Relaxed structures: R-3m Sr3V2O8(0001) on P4mm BaTiO3(100)

3 cells of Sr3V2O8(0001) on 5 of BaTiO3(100), with [1-210] along [011]; the film is strained by +1.7% and −2.4% in the plane and +0.5% along its normal. The learned potential PET-MAD placed the film on the substrate, for up to three pairs of terminations. DFT then relaxed up to 6 Å on each side of the interface, with the rest of the substrate held and the rest of the film rigid, and the same atoms of each slab alone.

The interface (25 Ba, 147 O, 27 Sr, 25 Ti and 18 V atoms), relaxed in r2SCAN+rVV10:
242
Lattice="3.9762 4.0379 0 -11.9285 8.0758 0 0 0 51.84" pbc="T T F"
O -1.995 1.968 6.719
O -5.971 6.006 6.719
O -1.995 6.006 6.719
O -9.947 10.044 6.719
O -5.971 10.044 6.719
Ba 0.01 0.02 6.764
Ba -3.966 4.058 6.764
Ba 0.01 4.058 6.764
Ba -7.943 8.096 6.764
Ba -3.966 8.096 6.764
O -0.008 1.98 8.629
Ti -1.972 2.074 8.611
Ti 2.004 2.074 8.611
O -1.99 3.969 8.621
O 1.986 3.969 8.621
O -7.961 6.018 8.629
O -3.985 6.017 8.629
O -0.009 6.017 8.629
Ti -5.949 6.112 8.611
Ti -1.972 6.112 8.611
O -9.942 8.007 8.621
O -5.966 8.007 8.621
O -1.99 8.007 8.621
O -7.961 10.056 8.629
Ti -5.949 10.15 8.611
Ba 0.004 0.014 10.669
O -1.99 1.972 10.659
Ba -3.973 4.052 10.669
Ba 0.004 4.052 10.669
O -5.966 6.01 10.659
O -1.99 6.01 10.659
Ba -7.949 8.089 10.669
Ba -3.973 8.089 10.669
O -9.943 10.048 10.659
O -5.966 10.048 10.659
O 0 1.974 12.629
Ti -1.988 2.087 12.629
Ti 1.988 2.087 12.629
O -1.988 3.953 12.629
O 1.988 3.953 12.629
O -7.952 6.012 12.629
O -3.976 6.012 12.629
O 0 6.012 12.629
Ti -5.964 6.125 12.629
Ti -1.988 6.125 12.629
O -9.94 7.991 12.629
O -5.964 7.991 12.629
O -1.988 7.991 12.629
O -7.952 10.05 12.629
Ti -5.964 10.163 12.629
Ba 0 0.013 14.617
O -1.988 1.974 14.617
Ba -3.976 4.051 14.617
Ba 0 4.051 14.617
O -5.964 6.012 14.617
O -1.988 6.012 14.617
Ba -7.952 8.088 14.617
Ba -3.976 8.088 14.617
O -9.94 10.05 14.617
O -5.964 10.05 14.617
O 0 1.974 16.605
Ti -1.988 2.087 16.605
Ti 1.988 2.087 16.605
O -1.988 3.953 16.605
O 1.988 3.953 16.605
O -7.952 6.012 16.605
O -3.976 6.012 16.605
O 0 6.012 16.605
Ti -5.964 6.125 16.605
Ti -1.988 6.125 16.605
O -9.94 7.991 16.605
O -5.964 7.991 16.605
O -1.988 7.991 16.605
O -7.952 10.05 16.605
Ti -5.964 10.163 16.605
Ba 0 0.013 18.593
O -1.988 1.974 18.593
Ba -3.976 4.051 18.593
Ba 0 4.051 18.593
O -5.964 6.012 18.593
O -1.988 6.012 18.593
Ba -7.952 8.088 18.593
Ba -3.976 8.088 18.593
O -9.94 10.05 18.593
O -5.964 10.05 18.593
O -5.957 7.984 20.547
O -7.946 10.017 20.544
Ti -6.074 10.132 20.489
O -0.001 1.959 20.59
Ti -2.017 2.133 20.59
Ti 1.908 2.087 20.607
O 1.978 3.937 20.624
O -1.938 3.968 20.606
O -7.922 5.987 20.574
O -3.875 6.031 20.629
O 0.063 6.029 20.583
Ti -6.036 6.128 20.62
Ti -1.994 6.168 20.58
O -9.967 7.941 20.553
O -1.93 8.003 20.585
Ba -8.077 7.958 22.525
O -9.946 9.953 22.532
O -6.023 9.959 22.478
Ba 3.885 4.042 22.62
Ba -3.906 4.148 22.622
O -5.963 6.043 22.553
Ba -3.978 8.055 22.613
O -1.992 2.066 22.673
Ba 0.045 4.128 22.674
O -1.824 6.105 22.667
Ti -6.238 9.943 24.262
O 0.05 1.967 24.415
O -8.03 9.823 24.431
O -5.758 4.154 24.538
O -10.024 7.731 24.543
O -5.966 8.016 24.467
Ti -9.995 10.025 24.547
Ti -1.88 2.236 24.625
O 2.026 3.74 24.591
O -7.951 6.008 24.573
O -3.748 6.094 24.564
Ti -6.165 6.168 24.64
Ti -1.966 6.361 24.604
O -1.847 4.024 24.798
O 0.211 6.053 24.855
Sr -3.935 4.522 26.529
Sr 0.663 4.098 26.6
O -5.971 6.25 26.612
O -10.28 9.691 26.638
O -1.224 1.655 26.681
O -2.191 6.733 26.689
Sr -8.974 7.045 26.716
O -7.722 11.389 27.229
O -7.272 8.665 27.293
V 0.198 0.919 27.388
O -4.583 8.698 27.508
O -1.533 4.348 27.727
O 0.273 6.361 27.726
V -5.933 7.711 27.683
V -1.348 6.007 27.997
O 1.42 4.023 29.031
O -4.304 5.154 28.966
O -9.276 7.209 29.036
O 0.272 1.293 29.063
Sr -8.69 9.88 29.053
Sr -1.902 2.668 29.309
O -6.169 7.267 29.301
Sr -2.948 8.721 29.311
O -1.762 6.528 29.546
V -4.065 5.392 30.639
V 1.192 3.935 30.706
V -9.405 6.838 30.67
O -6.967 10.221 31.059
O -0.324 3.318 31.204
O -2.872 4.303 31.22
O -8.182 5.773 31.207
O -3.806 7 31.229
O 2.433 2.958 31.295
O 1.413 5.512 31.349
O -5.535 4.893 31.369
O -9.172 8.36 31.405
Sr 0.29 0.888 31.83
Sr -1.036 6.272 31.83
Sr -6.337 7.618 31.83
Sr -1.897 3.134 33.264
Sr -3.223 8.518 33.264
Sr -8.524 9.864 33.264
O 0.06 5.13 33.843
O -5.241 6.476 33.843
O -10.543 7.822 33.843
O 0.742 2.474 33.873
O -4.559 3.82 33.873
O 2.739 4.465 33.865
O -2.563 5.811 33.865
O -7.864 7.157 33.865
O -5.885 9.204 33.873
V 1.191 4.025 34.458
V -4.111 5.371 34.458
V -9.412 6.717 34.458
O -1.899 3.098 35.678
O -3.224 8.481 35.678
O -8.526 9.827 35.678
Sr 0.301 0.887 35.919
Sr -1.024 6.271 35.919
Sr -6.326 7.616 35.919
O 1.175 4.072 36.16
O -4.126 5.418 36.16
O -9.428 6.764 36.16
V -1.915 3.138 37.38
V -3.24 8.522 37.38
V -8.542 9.868 37.38
O -0.782 2.036 37.993
O -3.462 2.696 37.972
O -1.468 4.687 37.969
O -6.769 6.033 37.969
O -2.107 7.42 37.993
O -4.788 8.08 37.972
O -7.409 8.766 37.993
O -10.089 9.426 37.972
O -8.094 11.417 37.969
Sr 1.173 4.029 38.574
Sr -4.128 5.375 38.574
Sr -9.43 6.721 38.574
Sr 0.312 0.891 40.008
Sr -1.014 6.275 40.008
Sr -6.315 7.621 40.008
O -2.365 1.631 40.488
O -3.69 7.014 40.488
O -8.992 8.36 40.488
O 2.366 3.015 40.585
O -2.935 4.361 40.585
O -8.237 5.707 40.585
O -0.296 3.481 40.66
O -5.597 4.827 40.66
O -6.923 10.211 40.66
V -1.898 3.14 41.143
V -3.224 8.524 41.143
V -8.525 9.87 41.143
O 0.364 0.557 42.428
O -0.961 5.941 42.428
O -6.262 7.287 42.428
Sr 1.245 4.282 42.684
Sr -4.056 5.628 42.684
Sr -9.358 6.974 42.684
O -2.048 2.955 42.823
O -3.373 8.339 42.823
O -8.675 9.685 42.823
V 0.347 0.939 44.096
V -0.978 6.323 44.096
V -6.28 7.668 44.096
O 0.463 2.612 44.437
O -4.839 3.958 44.437
O -6.164 9.342 44.437
O 2.88 4.353 44.754
O 0.314 5.521 44.844
O -2.421 5.699 44.754
O -4.988 6.867 44.844
O -7.723 7.045 44.754
O -10.289 8.213 44.844
Sr -1.88 3.241 45.102
Sr -3.205 8.625 45.102
Sr -8.507 9.971 45.102

The strained slab of R-3m Sr3V2O8(0001) alone (72 O, 27 Sr and 18 V atoms), relaxed in r2SCAN+rVV10:
117
Lattice="3.9762 4.0379 0 -11.9285 8.0758 0 0 0 32" pbc="T T F"
Sr 1.201 4.079 6.819
Sr -4.05 5.417 6.831
Sr -9.297 6.665 6.826
O -0.409 2.201 7.025
O -1.759 7.609 7.026
O -7.072 8.936 7.045
O -1.577 4.857 7.2
O -6.829 6.188 7.153
O -8.324 11.559 7.228
O -3.282 2.394 7.487
O -4.599 7.807 7.481
O -9.924 8.971 7.463
V 0.333 0.889 7.812
V -0.977 6.335 7.826
V -6.267 7.66 7.82
O 0.969 3.92 9.104
O -4.331 5.275 9.101
O -9.596 6.527 9.102
Sr -8.322 9.86 9.239
Sr -1.641 3.159 9.251
Sr -2.976 8.583 9.265
O -0.001 1.02 9.486
O -1.358 6.425 9.492
O -6.667 7.686 9.484
V 1.202 4.042 10.783
V -4.096 5.395 10.782
V -9.411 6.707 10.781
O 2.442 3.006 11.306
O -2.856 4.359 11.303
O -8.169 5.694 11.338
O 1.522 5.651 11.285
O -3.778 7.002 11.287
O -9.114 8.327 11.265
O -0.279 3.531 11.45
O -5.577 4.886 11.45
O -6.92 10.227 11.434
Sr 0.289 0.892 11.919
Sr -1.036 6.276 11.919
Sr -6.338 7.622 11.919
Sr -1.898 3.138 13.353
Sr -3.223 8.522 13.353
Sr -8.525 9.868 13.353
O 0.06 5.133 13.933
O -5.242 6.479 13.933
O -10.543 7.825 13.933
O 0.742 2.478 13.962
O -4.56 3.824 13.962
O 2.739 4.468 13.955
O -2.563 5.814 13.955
O -7.865 7.16 13.955
O -5.885 9.208 13.962
V 1.19 4.028 14.547
V -4.111 5.374 14.547
V -9.413 6.72 14.547
O -1.899 3.101 15.768
O -3.225 8.485 15.768
O -8.526 9.831 15.768
Sr 0.301 0.89 16.009
Sr -1.025 6.274 16.009
Sr -6.326 7.62 16.009
O 1.175 4.076 16.249
O -4.127 5.422 16.249
O -9.428 6.768 16.249
V -1.915 3.142 17.469
V -3.24 8.526 17.469
V -8.542 9.872 17.469
O -0.782 2.039 18.082
O -3.463 2.7 18.061
O -1.468 4.69 18.058
O -6.769 6.036 18.058
O -2.108 7.423 18.082
O -4.788 8.084 18.061
O -7.409 8.769 18.082
O -10.09 9.43 18.061
O -8.095 11.42 18.058
Sr 1.173 4.032 18.663
Sr -4.129 5.378 18.663
Sr -9.43 6.724 18.663
Sr 0.311 0.894 20.098
Sr -1.014 6.278 20.098
Sr -6.316 7.624 20.098
O -2.365 1.634 20.577
O -3.69 7.018 20.577
O -8.992 8.364 20.577
O 2.366 3.018 20.675
O -0.296 3.485 20.749
O -2.936 4.364 20.675
O -5.598 4.83 20.749
O -8.237 5.71 20.675
O -6.923 10.214 20.749
V -1.899 3.144 21.233
V -3.224 8.528 21.233
V -8.526 9.874 21.233
O 0.364 0.56 22.517
O -0.961 5.944 22.517
O -6.263 7.29 22.517
Sr 1.245 4.285 22.773
Sr -4.057 5.631 22.773
Sr -9.358 6.977 22.773
O -2.048 2.959 22.913
O -3.374 8.343 22.913
O -8.675 9.688 22.913
V 0.347 0.942 24.185
V -0.978 6.326 24.185
V -6.28 7.672 24.185
O 0.462 2.615 24.527
O -4.839 3.961 24.527
O -6.164 9.345 24.527
O 2.88 4.357 24.843
O -2.422 5.703 24.843
O -7.723 7.049 24.843
O 0.314 5.525 24.933
O -4.988 6.871 24.933
O -10.29 8.217 24.933
Sr -1.88 3.245 25.192
Sr -3.205 8.629 25.192
Sr -8.507 9.975 25.192

The interface (25 Ba, 147 O, 27 Sr, 25 Ti and 18 V atoms), relaxed in r2SCAN+rVV10:
242
Lattice="3.9762 4.0379 0 -11.9285 8.0758 0 0 0 51.84" pbc="T T F"
O 0.096 1.929 6.551
O -1.941 3.887 6.572
O 2.035 3.887 6.572
O -7.856 5.967 6.551
O -3.88 5.967 6.551
O 0.096 5.967 6.551
O -9.893 7.925 6.572
O -5.917 7.925 6.572
O -1.941 7.925 6.572
O -7.856 10.005 6.551
Ti -2.064 2.096 6.683
Ti 1.912 2.096 6.683
Ti -6.04 6.134 6.683
Ti -2.064 6.134 6.683
Ti -6.04 10.172 6.683
Ba -3.995 4.047 8.483
Ba -0.019 4.047 8.483
Ba 3.957 4.047 8.483
Ba -7.971 8.085 8.483
Ba -3.995 8.085 8.483
O -1.965 1.966 8.563
O -5.942 6.004 8.563
O -1.965 6.004 8.563
O -9.918 10.042 8.563
O -5.942 10.042 8.563
O 0.048 1.962 10.551
Ti -2.057 2.101 10.568
Ti 1.919 2.101 10.568
O -1.969 3.935 10.553
O 2.007 3.935 10.553
O -7.904 6 10.551
O -3.928 6 10.551
O 0.048 6 10.551
Ti -6.033 6.139 10.568
Ti -2.057 6.139 10.568
O -9.921 7.973 10.553
O -5.945 7.973 10.553
O -1.969 7.973 10.553
O -7.904 10.038 10.551
Ti -6.033 10.177 10.568
Ba 0 0.013 12.536
O -1.988 1.974 12.536
Ba -3.976 4.051 12.536
Ba 0 4.051 12.536
O -5.964 6.012 12.536
O -1.988 6.012 12.536
Ba -7.952 8.088 12.536
Ba -3.976 8.088 12.536
O -9.94 10.05 12.536
O -5.964 10.05 12.536
O 0 1.974 14.524
Ti -1.988 2.087 14.524
Ti 1.988 2.087 14.524
O -1.988 3.953 14.524
O 1.988 3.953 14.524
O -7.952 6.012 14.524
O -3.976 6.012 14.524
O 0 6.012 14.524
Ti -5.964 6.125 14.524
Ti -1.988 6.125 14.524
O -9.94 7.991 14.524
O -5.964 7.991 14.524
O -1.988 7.991 14.524
O -7.952 10.05 14.524
Ti -5.964 10.163 14.524
Ba 0 0.013 16.512
O -1.988 1.974 16.512
Ba -3.976 4.051 16.512
Ba 0 4.051 16.512
O -5.964 6.012 16.512
O -1.988 6.012 16.512
Ba -7.952 8.088 16.512
Ba -3.976 8.088 16.512
O -9.94 10.05 16.512
O -5.964 10.05 16.512
O 0 1.974 18.501
Ti -1.988 2.087 18.501
Ti 1.988 2.087 18.501
O -1.988 3.953 18.501
O 1.988 3.953 18.501
O -7.952 6.012 18.501
O -3.976 6.012 18.501
O 0 6.012 18.501
Ti -5.964 6.125 18.501
Ti -1.988 6.125 18.501
O -9.94 7.991 18.501
O -5.964 7.991 18.501
O -1.988 7.991 18.501
O -7.952 10.05 18.501
Ti -5.964 10.163 18.501
O -5.96 6 20.448
Ba -0.022 0.016 20.466
O -1.982 2.014 20.508
Ba -3.947 4.072 20.47
Ba 0.025 4.076 20.484
O -1.936 6.026 20.503
Ba -8.002 8.056 20.455
Ba -3.992 8.069 20.453
O -9.947 10.041 20.455
O -5.989 10.017 20.482
O 0.005 1.971 22.445
O -5.914 4.015 22.432
O -6.006 7.979 22.45
Ti 1.912 2.098 22.537
Ti -1.929 2.153 22.549
O 1.99 3.976 22.541
O -7.976 5.97 22.494
Ti -6.049 6.072 22.506
O -3.883 6.052 22.502
Ti -1.955 6.2 22.501
O -9.996 7.894 22.514
O -7.991 9.988 22.462
Ti -6.105 10.036 22.456
O -1.901 4.03 22.569
O 0.084 6.094 22.575
O -5.968 5.964 24.343
Ba -4.085 8.064 24.347
Ba -3.846 4.221 24.386
Ba -8.18 7.896 24.354
O -9.977 9.993 24.364
Ba -7.943 11.998 24.397
O -1.802 2.05 24.512
Ba 0.101 4.265 24.517
O -1.912 6.23 24.492
O -6.108 9.875 24.46
Sr -1.911 7.099 26.842
Sr -0.945 1.998 26.922
Sr -6.56 9.265 26.869
O 1.344 4.169 27.116
O -3.963 8.63 27.107
O -8.065 11.216 27.126
O -1.397 4.565 27.243
O -3.921 5.468 27.162
O -8.944 7.136 27.201
O -3.481 2.775 27.577
O -6.289 6.897 27.629
O -10.42 9.58 27.623
V 2.306 2.972 27.863
V -7.761 6.128 27.905
V -2.932 4.352 27.966
O -0.787 2.518 29.231
O -2.071 7.671 29.177
O -7.228 9.304 29.191
Sr 0.202 5.047 29.389
Sr -4.634 6.881 29.404
Sr -10.358 7.833 29.364
O 2.382 3.412 29.524
O -2.875 4.801 29.609
O -8.189 5.966 29.555
V -0.67 2.244 30.895
V -1.853 7.72 30.86
V -7.236 9.021 30.858
O 0.553 1.143 31.326
O -6.024 7.923 31.343
O -5.354 5.242 31.393
O -0.702 6.575 31.361
O -8.766 8.467 31.388
O -2.167 1.672 31.469
O -3.364 7.321 31.547
O -0.299 3.784 31.557
O -6.883 10.547 31.554
Sr 2.468 3.179 32.014
Sr -2.833 4.526 32.014
Sr -8.135 5.871 32.014
Sr 0.281 5.425 33.448
Sr -5.02 6.771 33.448
Sr -10.322 8.117 33.448
O 0.941 2.718 34.049
O -1.737 3.383 34.027
O -4.36 4.064 34.049
O -3.063 8.767 34.027
O -5.685 9.448 34.049
O -8.364 10.113 34.027
O -1.055 0.727 34.057
O -2.381 6.111 34.057
O -7.682 7.457 34.057
V -0.607 2.278 34.642
V -1.932 7.662 34.642
V -7.234 9.008 34.642
O 0.28 5.388 35.862
O -5.022 6.734 35.862
O -10.323 8.081 35.862
Sr 2.479 3.178 36.103
Sr -2.822 4.524 36.103
Sr -8.123 5.87 36.103
O -0.622 2.325 36.343
O -1.948 7.709 36.343
O -7.249 9.055 36.343
V 0.264 5.429 37.564
V -5.038 6.776 37.564
V -10.339 8.121 37.564
O -3.265 2.94 38.153
O 1.397 4.327 38.177
O -1.284 4.987 38.156
O -3.905 5.673 38.177
O -6.585 6.333 38.156
O -9.206 7.019 38.177
O -4.59 8.324 38.153
O -9.892 9.67 38.153
O -7.911 11.717 38.156
Sr -0.624 2.282 38.758
Sr -1.949 7.666 38.758
Sr -7.251 9.012 38.758
Sr 2.49 3.182 40.192
Sr -2.811 4.528 40.192
Sr -8.113 5.874 40.192
O -0.186 3.921 40.671
O -5.488 5.267 40.671
O -6.813 10.651 40.671
O 0.569 1.268 40.769
O -2.093 1.734 40.843
O -0.757 6.652 40.769
O -3.419 7.118 40.843
O -6.058 7.997 40.769
O -8.72 8.464 40.843
V 0.28 5.431 41.327
V -5.021 6.777 41.327
V -10.323 8.123 41.327
O 2.543 2.848 42.612
O -2.758 4.194 42.612
O -8.06 5.54 42.612
Sr -0.552 2.535 42.867
Sr -1.878 7.919 42.867
Sr -7.179 9.265 42.867
O 0.131 5.246 43.007
O -5.171 6.592 43.007
O -10.472 7.938 43.007
V 2.526 3.23 44.28
V -2.776 4.576 44.28
V -8.077 5.922 44.28
O 2.642 4.903 44.621
O -2.66 6.249 44.621
O -7.962 7.595 44.621
O 1.083 2.607 44.938
O -4.219 3.953 44.938
O -5.544 9.336 44.938
O -1.484 3.774 45.028
O -6.785 5.12 45.028
O -8.111 10.504 45.028
Sr 0.299 5.532 45.286
Sr -5.003 6.878 45.286
Sr -10.304 8.224 45.286
